Relaxed structures from a DFT study of interstitial O in amorphous In-Ga-Zn oxide (In:Ga:Zn = 3:2:1)

They can include metastable forms and reference structures, such as a clean host or a free molecule. Learned potentials proposed many of the starting structures, and made any amorphous part.

A periodic cell (Ga24In36O103Zn12), relaxed in r2SCAN:
175
Lattice="13.0773 0 0 0 13.0773 0 0 0 13.0773" pbc="T T T"
In 1.821 0.459 0.068
In 1.047 3.851 0.28
O 5.258 6.65 0.49
Ga 11.826 1.288 0.616
In 10.539 9.228 0.653
O 0.773 10.393 0.75
In 8.909 5.092 0.863
In 8.686 12.723 0.884
O 2.91 4.752 1.03
O 12.534 8.127 0.998
O 3.117 8.869 1.13
O 2.899 12.176 1.206
O 1.961 2.146 1.267
O 0.066 0.176 1.408
O 4.901 1.349 1.422
O 7.63 11.038 1.363
Zn 7.629 8.432 1.531
Ga 1.201 8.778 1.713
In 6.816 2.273 1.751
O 5.447 3.965 1.788
O 11.278 2.34 2.083
O 0.282 4.531 2.127
O 10.477 5.765 2.069
O 7.847 6.544 2.097
O 10.886 10.881 2.143
In 12.425 6.385 2.244
In 3.659 2.887 2.265
O 8.437 3.569 2.273
In 5.941 5.883 2.428
O 1.386 7.031 2.441
O 9.495 8.645 2.4
O 6.021 9.191 2.405
In 12.861 11.364 2.389
Zn 4.279 12.81 2.363
O 8.671 0.765 2.591
Ga 2.654 5.736 2.58
Ga 4.26 8.619 2.635
Ga 9.639 2.301 2.89
Zn 1.238 0.86 2.953
Ga 12.487 3.309 3.138
O 4.157 6.787 3.114
Ga 6.806 10.82 3.215
O 0.703 9.639 3.286
O 5.886 12.465 3.317
O 3.132 0.959 3.548
Ga 9.927 10.074 3.546
In 9.616 6.838 3.648
O 6.456 2.272 3.892
O 3.067 4.351 3.868
O 0.568 2.259 4.042
O 8.538 11.156 3.969
O 3.619 9.488 4.109
O 0.66 12.29 4.125
O 11.833 6.966 4.225
Zn 9.2 12.958 4.397
O 11.555 4.003 4.52
O 6.324 5.335 4.494
O 11.034 0.42 4.636
Ga 6.25 0.624 4.661
O 9.29 2.377 4.682
Zn 12.71 8.695 4.732
Zn 1.982 10.547 4.663
In 7.715 3.75 4.769
O 11.008 9.647 4.944
Zn 1.824 3.361 4.995
O 6.206 10.389 5.011
O 8.623 8.134 5.055
O 8.84 5.53 5.203
Ga 3.205 0.454 5.307
In 4.47 5.725 5.415
Ga 12.499 12.758 5.426
Ga 4.909 9.214 5.465
Ga 7.374 6.898 5.641
O 5.643 7.54 5.638
O 7.683 0.048 5.747
In 11.055 2.308 5.825
O 4.899 0.848 5.867
In 11.969 5.505 5.894
O 2.851 11.864 5.944
O 2.794 6.627 6.043
O 0.913 9.554 5.992
O 2.489 1.889 6.321
Zn 7.27 11.17 6.37
O 0.851 3.905 6.627
In 9.97 8.884 6.627
O 12.748 1.163 6.695
O 12.049 11.627 6.776
O 8.03 3.437 6.916
O 0.219 6.719 6.859
Zn 2.283 8.301 6.854
O 3.955 9.475 7.018
O 10.999 3.976 7.149
O 4.796 4.37 7.098
Zn 1.718 5.52 7.202
O 10.71 6.923 7.182
In 8.152 1.278 7.426
In 9.338 5.282 7.393
O 8.631 10.278 7.354
Ga 0.985 2.231 7.45
In 4.226 2.161 7.521
O 7.68 6.585 7.502
Ga 0.164 10.319 7.549
Ga 3.845 11.37 7.453
O 10.203 1.304 7.589
O 5.718 11.385 7.889
Zn 6.509 3.759 7.985
O 11.702 9.248 8.039
O 6.197 1.716 8.16
Ga 12.455 7.526 8.266
O 3.84 0.133 8.428
O 1.143 8.728 8.449
In 11.846 12.944 8.455
O 0.564 11.677 8.834
O 2.366 5.905 8.928
O 7.847 12.852 8.929
Ga 5.799 13.018 8.867
In 10.552 2.853 9.078
O 1.187 1.607 9.156
In 4.316 5.315 9.185
Ga 6.936 6.742 9.18
O 5.267 7.462 9.153
O 3.303 10.739 9.194
O 3.754 3.207 9.26
In 8.542 10.89 9.336
O 9.716 4.848 9.438
In 5.083 9.545 9.407
O 6.429 4.906 9.52
O 10.607 11.701 9.753
In 2.194 12.657 9.784
O 12.366 3.751 9.901
O 12.484 6.726 9.947
Zn 11.322 9.816 9.931
O 11.534 1.22 10.038
O 9.534 9.142 9.972
O 8.597 2.508 10.052
In 1.982 9.323 10.235
O 6.83 10.098 10.36
O 5.928 0.244 10.662
Ga 0.011 2.203 10.668
In 1.498 5.502 10.698
O 7.964 6.734 10.685
In 7.898 0.829 10.93
Ga 3.316 2.571 10.89
In 8.158 4.457 10.892
In 11.313 5.224 10.924
O 12.957 9.433 10.92
O 1.709 3.403 11.33
O 3.807 5.557 11.298
Ga 9.02 8.06 11.324
O 0.638 0.342 11.354
O 3.132 0.745 11.431
O 4.007 9.185 11.354
O 1.91 11.12 11.516
Ga 10.613 12.275 11.547
O 1.786 7.564 11.593
O 8.639 12.035 11.71
O 12.633 12.573 11.814
O 4.717 2.768 12.048
In 12.738 7.615 11.993
O 9.874 4.584 12.2
O 10.601 7.605 12.221
Ga 0.09 10.796 12.173
O 0.025 5.491 12.277
In 3.752 7.397 12.393
In 7.012 10.633 12.382
O 11.207 10.696 12.396
In 5.138 0.676 12.506
O 12.679 2.443 12.589
O 7.214 4.439 12.742
In 5.111 4.647 12.78
O 8.315 8.963 12.819
In 3.415 10.64 12.928
O 5.24 11.609 12.854
O 10.381 0.43 12.981
O 7.303 1.085 13.068

A periodic cell (Ga24In36O103Zn12), relaxed in HSE06:
175
Lattice="13.0773 0 0 0 13.0773 0 0 0 13.0773" pbc="T T T"
In 1.814 0.457 0.07
In 1.01 3.846 0.279
O 5.254 6.622 0.462
Ga 11.82 1.295 0.639
In 10.556 9.232 0.677
O 0.758 10.38 0.761
In 8.905 5.097 0.857
In 8.67 12.769 0.872
O 2.845 4.764 1.017
O 12.543 8.106 1.008
O 3.112 8.872 1.125
O 1.936 2.142 1.249
O 2.896 12.172 1.18
O 7.622 11.093 1.343
O 0.058 0.164 1.406
O 4.866 1.34 1.402
Zn 7.61 8.389 1.51
In 6.771 2.281 1.726
O 5.405 3.937 1.682
Ga 1.201 8.768 1.725
O 11.26 2.341 2.101
O 0.204 4.536 2.09
O 10.44 5.77 2.103
O 7.802 6.515 2.1
In 3.621 2.91 2.209
O 8.416 3.528 2.162
O 10.924 10.815 2.173
In 12.392 6.392 2.274
In 5.897 5.827 2.402
O 9.478 8.63 2.397
O 6.018 9.204 2.369
In 12.871 11.357 2.4
Zn 4.255 12.823 2.368
O 1.357 7.03 2.474
O 8.722 0.738 2.608
Ga 2.627 5.736 2.574
Ga 4.269 8.606 2.613
Ga 9.601 2.319 2.88
Zn 1.213 0.858 2.964
Ga 12.456 3.328 3.147
O 4.138 6.786 3.062
Ga 6.815 10.809 3.193
O 0.743 9.654 3.296
O 5.845 12.413 3.341
O 3.104 0.936 3.553
Ga 9.926 10.031 3.568
In 9.559 6.838 3.651
O 6.507 2.199 3.845
O 2.998 4.319 3.817
O 8.547 11.137 3.944
O 0.53 2.26 4.03
O 3.651 9.462 4.102
O 0.608 12.299 4.139
O 11.805 7.001 4.224
O 6.073 5.04 4.335
Zn 9.204 12.927 4.374
Ga 6.249 0.59 4.647
O 11.6 4.054 4.559
O 10.992 0.472 4.693
O 9.289 2.523 4.658
Zn 12.722 8.722 4.717
Zn 2.015 10.525 4.678
In 7.617 3.748 4.801
Zn 1.796 3.334 4.994
O 11.051 9.706 4.959
O 6.265 10.326 5.004
O 8.709 8.234 5.061
O 8.607 5.624 5.19
Ga 3.215 0.443 5.308
In 4.492 5.68 5.427
Ga 4.944 9.179 5.434
Ga 12.467 12.795 5.439
O 5.711 7.485 5.54
O 7.689 0.039 5.737
O 4.905 0.869 5.849
In 11.027 2.357 5.828
Ga 7.469 7.097 5.771
In 11.927 5.575 5.919
O 2.889 11.848 5.941
O 0.938 9.546 6.022
O 2.853 6.601 6.086
O 2.491 1.855 6.336
Zn 7.306 11.145 6.361
In 10.061 8.915 6.645
O 12.723 1.183 6.715
O 0.886 3.877 6.653
O 12.052 11.65 6.794
O 8.005 3.454 6.924
O 0.223 6.707 6.896
Zn 2.345 8.301 6.854
O 4.001 9.456 6.981
O 10.958 4.008 7.145
O 4.804 4.361 7.135
O 10.635 6.908 7.06
Zn 1.726 5.499 7.208
In 8.145 1.267 7.405
In 9.302 5.299 7.395
O 8.682 10.278 7.362
Ga 3.878 11.339 7.449
In 4.224 2.136 7.527
Ga 0.99 2.212 7.463
Ga 0.18 10.354 7.536
O 10.177 1.336 7.585
O 7.718 6.693 7.583
O 5.74 11.383 7.884
Zn 6.504 3.728 8.041
O 6.2 1.699 8.145
O 11.772 9.223 8.062
Ga 12.677 7.591 8.349
O 3.851 0.106 8.433
O 1.22 8.712 8.481
In 11.848 12.947 8.465
O 0.591 11.681 8.822
O 2.363 5.87 8.948
O 7.858 12.859 8.928
Ga 5.811 13.006 8.867
In 10.536 2.854 9.068
O 1.194 1.59 9.17
In 4.314 5.294 9.169
Ga 6.928 6.77 9.237
O 5.269 7.491 9.172
O 3.329 10.705 9.187
O 3.769 3.182 9.262
In 8.557 10.9 9.332
O 9.718 4.855 9.427
O 6.432 4.932 9.533
In 5.101 9.553 9.466
O 10.62 11.702 9.763
In 2.205 12.651 9.784
O 12.34 3.72 9.886
O 11.534 1.216 10.016
O 12.498 6.742 9.972
O 9.534 9.165 9.992
Zn 11.328 9.814 9.952
O 8.611 2.525 10.087
In 2.007 9.323 10.277
O 6.843 10.137 10.368
O 5.934 0.274 10.651
Ga 0 2.188 10.664
In 1.561 5.501 10.747
O 7.978 6.757 10.714
In 7.893 0.843 10.922
Ga 3.299 2.556 10.886
In 8.197 4.487 10.889
In 11.343 5.212 10.889
O 12.974 9.417 10.936
O 1.703 3.398 11.332
O 3.82 5.561 11.28
Ga 9.031 8.085 11.345
O 0.625 0.318 11.369
O 3.12 0.734 11.431
O 4.007 9.175 11.376
O 1.921 11.105 11.519
O 1.799 7.557 11.616
Ga 10.616 12.264 11.563
O 8.642 12.07 11.708
O 12.647 12.55 11.789
O 4.704 2.76 12.03
In 12.742 7.602 12.012
O 9.896 4.674 12.191
O 0.034 5.482 12.246
O 10.614 7.666 12.242
Ga 0.091 10.784 12.184
In 3.756 7.388 12.406
In 7.031 10.66 12.39
O 11.21 10.689 12.402
In 5.128 0.672 12.492
O 12.666 2.43 12.583
O 7.232 4.47 12.701
In 5.151 4.641 12.709
O 8.293 8.977 12.824
O 5.236 11.608 12.806
In 3.425 10.64 12.933
O 10.394 0.418 12.995
O 7.285 1.099 13.064

A periodic cell (Ga24In36O102Zn12), relaxed in r2SCAN:
174
Lattice="13.0773 0 0 0 13.0773 0 0 0 13.0773" pbc="T T T"
In 1.071 3.865 0.267
O 5.283 6.609 0.459
In 10.538 9.336 0.58
Ga 11.795 1.317 0.673
O 0.83 10.402 0.718
In 8.745 12.694 0.759
In 8.892 5.089 0.866
O 2.897 4.769 0.991
O 12.526 8.163 0.995
O 3.133 8.861 1.116
O 2.832 12.282 1.105
O 1.923 2.131 1.256
O 4.882 1.32 1.419
O 7.632 11.055 1.36
O 13.034 0.191 1.519
Zn 7.653 8.426 1.516
In 6.795 2.256 1.704
O 5.402 3.916 1.718
Ga 1.216 8.774 1.688
O 11.257 2.452 2.039
O 0.264 4.547 2.095
O 10.461 5.738 2.093
O 7.832 6.538 2.102
O 10.889 10.891 2.119
In 3.626 2.855 2.242
O 8.403 3.557 2.243
In 12.399 6.407 2.222
Zn 4.217 12.796 2.332
In 5.922 5.827 2.392
O 1.369 7.028 2.417
O 9.527 8.642 2.365
O 6.037 9.175 2.384
In 12.873 11.338 2.383
O 8.805 0.708 2.51
Ga 2.631 5.723 2.564
Ga 4.282 8.59 2.61
Ga 9.616 2.31 2.861
Zn 1.226 0.872 2.952
Ga 12.484 3.35 3.144
O 4.143 6.766 3.076
Ga 6.822 10.812 3.186
O 0.739 9.636 3.268
O 5.806 12.394 3.328
Ga 9.939 10.058 3.529
O 3.11 0.953 3.553
In 9.593 6.856 3.637
O 6.523 2.173 3.835
O 2.998 4.316 3.83
O 8.553 11.144 3.956
O 0.517 2.254 4.055
O 3.653 9.463 4.09
O 0.669 12.276 4.128
O 11.822 6.99 4.212
O 6.141 5.069 4.344
Zn 9.217 12.941 4.335
O 11.571 4.044 4.541
Ga 6.243 0.566 4.636
Zn 2.012 10.525 4.647
O 11.027 0.452 4.67
O 9.302 2.434 4.655
Zn 12.73 8.703 4.708
In 7.666 3.733 4.761
O 11.067 9.715 4.919
Zn 1.797 3.335 5.008
O 6.279 10.333 5.012
O 8.733 8.235 5.085
O 8.68 5.614 5.206
Ga 3.207 0.432 5.303
In 4.496 5.675 5.388
Ga 4.956 9.176 5.421
Ga 12.499 12.752 5.405
O 5.724 7.482 5.529
O 7.7 0.031 5.721
O 4.901 0.859 5.843
In 11.053 2.336 5.829
Ga 7.481 7.076 5.756
In 11.961 5.552 5.902
O 2.887 11.831 5.921
O 2.849 6.599 6.046
O 0.944 9.534 5.983
O 2.473 1.848 6.338
Zn 7.321 11.142 6.381
O 12.742 1.156 6.72
O 0.872 3.876 6.677
In 10.066 8.986 6.655
Zn 2.326 8.283 6.839
O 12.068 11.611 6.752
O 8.048 3.432 6.912
O 0.254 6.72 6.851
O 4.012 9.426 6.975
O 4.821 4.353 7.113
O 10.982 3.995 7.157
Zn 1.743 5.505 7.19
O 10.728 6.945 7.162
In 8.15 1.248 7.403
In 9.336 5.309 7.394
O 8.707 10.351 7.417
Ga 3.89 11.323 7.412
Ga 0.993 2.203 7.483
In 4.241 2.156 7.495
Ga 0.202 10.319 7.532
O 10.211 1.314 7.633
O 7.74 6.69 7.579
O 5.742 11.39 7.864
Zn 6.536 3.74 8
O 6.201 1.712 8.146
O 11.75 9.263 8.07
Ga 12.525 7.55 8.27
O 3.834 0.119 8.408
O 1.182 8.716 8.438
In 11.871 12.951 8.407
O 0.596 11.694 8.789
O 2.375 5.936 8.916
O 7.83 12.867 8.947
Ga 5.786 13.013 8.858
In 10.478 2.842 9.115
O 5.26 7.44 9.143
O 3.334 10.691 9.135
O 1.097 1.547 9.217
O 3.674 3.187 9.218
In 4.311 5.296 9.161
Ga 6.935 6.75 9.233
O 9.674 4.868 9.443
In 5.107 9.523 9.417
In 8.593 10.946 9.441
O 6.434 4.902 9.522
O 10.7 11.752 9.767
In 2.228 12.58 9.758
O 12.228 3.728 9.925
O 12.535 6.719 9.939
O 9.571 9.163 9.979
Zn 11.348 9.864 9.997
O 8.577 2.492 10.09
O 11.553 1.142 10.157
In 2.022 9.283 10.233
O 6.849 10.049 10.362
O 5.834 0.288 10.648
Ga 0.004 2.272 10.646
In 1.505 5.566 10.696
O 7.952 6.743 10.741
Ga 3.217 2.549 10.841
In 8.142 4.447 10.909
In 11.266 5.308 10.915
O 13.005 9.442 10.927
In 7.846 0.798 10.953
O 1.645 3.466 11.259
O 3.809 5.546 11.274
Ga 9.023 8.085 11.317
O 4.024 9.167 11.346
O 2.863 0.757 11.396
O 1.988 11.089 11.433
Ga 11.137 12.604 11.416
O 1.803 7.554 11.623
O 8.517 12.009 11.704
O 13.05 12.698 11.78
O 4.593 2.715 12.029
In 12.755 7.641 12.01
Ga 0.142 10.873 12.136
O 9.873 4.585 12.207
O 10.622 7.613 12.184
O 13.074 5.486 12.271
O 11.275 10.826 12.34
In 3.788 7.389 12.391
In 6.985 10.644 12.386
In 5.041 0.649 12.512
O 12.903 2.214 12.57
O 7.187 4.396 12.739
In 5.077 4.598 12.746
O 8.356 8.992 12.821
O 10.427 0.51 12.87
In 3.369 10.654 12.949
O 5.197 11.602 12.853
In 1.535 0.459 13.066
O 7.268 1.071 13.06

A periodic cell (Ga24In36O102Zn12), relaxed in HSE06:
174
Lattice="13.0773 0 0 0 13.0773 0 0 0 13.0773" pbc="T T T"
In 1.049 3.853 0.267
O 5.26 6.59 0.461
In 10.549 9.341 0.591
Ga 11.805 1.31 0.683
O 0.822 10.391 0.729
In 8.724 12.739 0.745
In 8.888 5.098 0.86
O 2.862 4.758 0.997
O 12.546 8.139 0.998
O 3.132 8.869 1.116
O 2.838 12.274 1.092
O 1.912 2.121 1.237
O 7.625 11.104 1.344
O 4.866 1.331 1.412
O 13.042 0.179 1.519
Zn 7.638 8.406 1.504
In 6.77 2.267 1.701
O 5.388 3.914 1.686
Ga 1.217 8.763 1.698
O 11.261 2.44 2.05
O 0.211 4.545 2.062
O 10.441 5.757 2.098
O 7.802 6.52 2.095
O 10.931 10.834 2.143
In 3.6 2.873 2.202
O 8.402 3.53 2.163
In 12.386 6.407 2.236
Zn 4.208 12.816 2.337
In 5.902 5.806 2.395
O 1.363 7.019 2.435
O 9.51 8.638 2.354
O 6.034 9.194 2.361
In 12.889 11.333 2.389
O 8.843 0.698 2.511
Ga 2.628 5.722 2.566
Ga 4.289 8.589 2.599
Ga 9.605 2.319 2.845
Zn 1.219 0.865 2.96
Ga 12.476 3.356 3.149
O 4.141 6.768 3.056
Ga 6.829 10.821 3.168
O 0.758 9.64 3.276
O 5.799 12.39 3.335
Ga 9.937 10.032 3.536
O 3.099 0.938 3.558
In 9.568 6.858 3.63
O 6.569 2.154 3.819
O 2.973 4.297 3.803
O 8.562 11.137 3.933
O 0.516 2.257 4.04
O 3.668 9.455 4.081
O 0.634 12.276 4.141
O 11.811 7.006 4.2
O 6.067 4.997 4.323
Zn 9.224 12.928 4.318
Ga 6.248 0.563 4.63
O 9.319 2.517 4.629
O 11.626 4.064 4.572
O 11.005 0.482 4.712
Zn 12.725 8.723 4.7
Zn 2.028 10.511 4.665
In 7.638 3.733 4.774
O 11.056 9.709 4.937
Zn 1.79 3.319 5.013
O 6.301 10.323 4.997
O 8.726 8.241 5.064
O 8.614 5.62 5.17
Ga 3.221 0.427 5.305
In 4.504 5.674 5.419
Ga 4.975 9.175 5.4
Ga 12.481 12.778 5.417
O 5.73 7.471 5.5
O 7.707 0.034 5.713
O 4.908 0.886 5.828
In 11.039 2.364 5.833
Ga 7.487 7.095 5.758
In 11.901 5.605 5.908
O 2.916 11.825 5.922
O 0.95 9.527 6.007
O 2.854 6.58 6.07
O 2.481 1.816 6.356
Zn 7.333 11.13 6.375
O 12.727 1.164 6.739
O 0.911 3.847 6.699
In 10.07 8.957 6.655
Zn 2.369 8.291 6.836
O 12.065 11.628 6.764
O 8.024 3.426 6.907
O 0.218 6.693 6.898
O 4.03 9.43 6.947
O 4.811 4.35 7.134
O 10.622 6.926 7.057
O 10.952 4.006 7.151
Zn 1.725 5.495 7.207
In 8.144 1.238 7.39
In 9.302 5.299 7.386
O 8.721 10.329 7.413
Ga 3.912 11.306 7.416
In 4.236 2.137 7.506
Ga 0.999 2.183 7.492
Ga 0.192 10.341 7.521
O 10.193 1.328 7.635
O 7.704 6.669 7.569
O 5.756 11.403 7.856
Zn 6.522 3.726 8.017
O 6.202 1.699 8.132
O 11.786 9.231 8.076
Ga 12.69 7.604 8.344
O 3.84 0.099 8.418
In 11.869 12.951 8.416
O 1.241 8.704 8.466
O 0.613 11.693 8.779
O 2.373 5.893 8.94
O 7.84 12.873 8.946
Ga 5.794 13.009 8.861
In 10.463 2.836 9.107
O 3.359 10.666 9.141
O 1.105 1.538 9.227
O 3.704 3.163 9.234
In 4.308 5.273 9.167
Ga 6.925 6.753 9.229
O 5.262 7.46 9.157
O 9.679 4.863 9.428
In 8.598 10.954 9.421
O 6.43 4.911 9.527
In 5.116 9.521 9.471
O 10.709 11.751 9.771
In 2.238 12.568 9.758
O 12.21 3.694 9.913
O 12.538 6.731 9.964
O 9.562 9.19 9.989
Zn 11.348 9.861 10.01
O 8.594 2.509 10.127
O 11.557 1.125 10.151
In 2.037 9.285 10.268
O 6.849 10.1 10.363
O 5.84 0.33 10.641
Ga 13.075 2.253 10.644
In 1.549 5.56 10.739
O 7.972 6.767 10.711
Ga 3.208 2.536 10.849
In 7.842 0.816 10.944
In 8.165 4.48 10.9
In 11.293 5.282 10.878
O 13.017 9.432 10.94
O 1.644 3.461 11.265
O 3.821 5.55 11.276
Ga 9.02 8.11 11.325
O 2.857 0.746 11.394
O 4.022 9.156 11.369
O 1.998 11.081 11.439
Ga 11.147 12.596 11.425
O 1.811 7.549 11.638
O 8.51 12.051 11.71
O 13.061 12.687 11.793
O 4.574 2.717 12.042
In 12.753 7.629 12.02
Ga 0.144 10.864 12.149
O 9.878 4.681 12.192
O 0.003 5.477 12.246
O 10.627 7.698 12.202
O 11.282 10.824 12.344
In 3.788 7.385 12.403
In 7 10.675 12.386
In 5.049 0.657 12.508
O 12.891 2.211 12.564
O 7.196 4.439 12.705
In 5.101 4.597 12.72
O 8.319 9.003 12.816
O 5.195 11.611 12.806
O 10.442 0.498 12.881
In 3.382 10.658 12.952
In 1.542 0.445 13.068
O 7.255 1.099 13.061

A periodic cell (Ga24In36O103Zn12, charge -1, net moment 1 μB), relaxed in r2SCAN:
175
Lattice="13.0773 0 0 0 13.0773 0 0 0 13.0773" pbc="T T T"
In 1.129 3.982 0.208
O 5.366 6.601 0.388
In 10.542 9.363 0.619
Ga 11.821 1.385 0.687
O 2.721 5.377 0.69
O 0.823 10.422 0.75
In 8.754 12.745 0.763
In 8.919 5.106 0.906
O 12.537 8.159 1.02
O 2.84 12.314 1.025
O 2.056 2.295 1.127
O 3.081 8.849 1.154
O 4.922 1.275 1.408
O 7.651 11.107 1.382
O 0.009 0.267 1.539
Zn 7.651 8.389 1.53
In 6.785 2.341 1.619
O 5.271 3.919 1.613
Ga 1.183 8.792 1.752
O 0.237 4.587 2.033
O 11.282 2.468 2.092
O 7.82 6.523 2.129
O 10.451 5.752 2.151
O 10.896 10.899 2.158
O 8.401 3.564 2.256
In 5.882 5.803 2.334
In 12.383 6.433 2.289
O 6.038 9.196 2.348
Zn 4.237 12.722 2.269
In 3.682 2.723 2.36
O 9.525 8.637 2.402
In 12.872 11.39 2.389
O 8.828 0.729 2.521
Ga 2.582 5.799 2.491
O 1.308 7.107 2.623
Ga 4.292 8.597 2.607
Ga 9.62 2.336 2.893
Zn 1.184 0.871 3.036
O 4.137 6.784 3.017
Ga 12.55 3.392 3.159
Ga 6.823 10.793 3.198
O 0.697 9.691 3.307
O 5.776 12.346 3.323
O 3.093 0.85 3.519
O 2.909 4.3 3.563
Ga 9.939 10.057 3.558
In 9.564 6.847 3.7
O 6.45 2.169 3.778
O 0.657 2.367 4.047
O 8.544 11.131 3.974
O 3.668 9.469 4.078
O 0.62 12.318 4.165
O 6.066 5.001 4.253
O 11.784 6.965 4.279
Zn 9.171 12.94 4.322
O 11.553 4.013 4.539
Ga 6.19 0.559 4.594
O 10.981 0.447 4.666
O 9.235 2.451 4.679
Zn 12.7 8.675 4.731
Zn 2.012 10.425 4.681
In 7.574 3.72 4.806
O 11.051 9.711 4.952
O 6.281 10.297 5.019
Zn 2.015 3.331 5.089
O 8.727 8.225 5.142
Ga 3.142 0.293 5.28
O 8.596 5.607 5.259
In 4.489 5.657 5.386
Ga 4.944 9.147 5.428
Ga 12.428 12.727 5.435
O 5.733 7.466 5.48
O 7.65 0.036 5.689
O 4.833 0.774 5.796
In 10.988 2.321 5.834
Ga 7.461 7.094 5.843
In 12.022 5.467 5.945
O 2.819 6.64 5.943
O 2.879 11.705 5.936
O 0.896 9.492 6.003
O 3.642 3.824 6.213
O 2.301 1.574 6.342
Zn 7.281 11.137 6.403
O 12.627 1.132 6.732
O 0.792 3.832 6.656
In 10.051 8.98 6.69
O 12.028 11.581 6.783
O 0.292 6.656 6.888
Zn 2.286 8.226 6.863
O 7.991 3.419 6.962
O 3.987 9.365 6.97
Zn 1.853 5.405 7.088
O 10.939 3.968 7.163
O 10.751 6.918 7.179
O 5.289 4.944 7.317
In 8.098 1.24 7.374
In 4.129 2.101 7.394
Ga 0.911 2.16 7.445
In 9.318 5.3 7.4
O 8.7 10.371 7.432
Ga 3.903 11.228 7.435
O 10.152 1.29 7.646
Ga 0.186 10.295 7.553
O 7.809 6.769 7.664
O 5.746 11.403 7.838
O 6.121 1.7 8.085
O 11.728 9.243 8.092
Zn 6.532 3.66 8.199
Ga 12.484 7.51 8.24
O 3.803 0.075 8.408
In 11.843 12.933 8.429
O 1.159 8.722 8.453
O 2.373 5.949 8.842
O 0.585 11.683 8.793
Ga 5.738 13.011 8.839
O 7.801 12.877 8.941
In 10.454 2.815 9.11
O 3.781 3.225 9.138
O 1.072 1.535 9.194
In 4.335 5.412 9.176
O 5.332 7.454 9.221
O 3.371 10.636 9.183
Ga 6.988 6.716 9.31
O 9.668 4.847 9.454
In 8.578 10.96 9.455
In 5.087 9.472 9.625
O 6.497 4.884 9.694
O 10.694 11.749 9.802
In 2.214 12.573 9.757
O 12.22 3.712 9.89
O 12.494 6.723 9.925
O 9.557 9.181 10.008
Zn 11.344 9.859 10.01
O 8.561 2.484 10.103
O 11.545 1.142 10.172
In 1.997 9.251 10.257
O 6.854 10.078 10.429
O 5.812 0.27 10.634
Ga 0.017 2.278 10.631
In 1.437 5.567 10.582
Ga 3.256 2.597 10.756
O 8.005 6.734 10.822
In 7.819 0.787 10.944
In 11.259 5.284 10.887
In 8.184 4.421 10.975
O 12.979 9.452 10.968
O 1.658 3.484 11.178
O 3.812 5.525 11.224
O 2.867 0.8 11.352
Ga 9.029 8.115 11.365
O 1.977 11.079 11.422
Ga 11.146 12.623 11.446
O 3.953 9.056 11.461
O 1.736 7.511 11.566
O 8.533 12.029 11.719
O 13.065 12.724 11.803
O 4.631 2.72 11.958
In 12.73 7.629 12.027
O 9.904 4.596 12.246
O 13.027 5.473 12.2
O 10.619 7.664 12.243
Ga 0.148 10.896 12.161
In 7.001 10.67 12.448
O 11.282 10.872 12.396
In 4.994 0.647 12.483
O 12.941 2.252 12.567
In 5.151 4.614 12.627
In 3.596 7.218 12.571
O 7.234 4.296 12.82
O 5.18 11.592 12.848
O 10.456 0.551 12.899
O 8.362 9.018 12.868
In 3.354 10.618 12.94
O 7.27 1.084 13.039
In 1.558 0.563 13.056
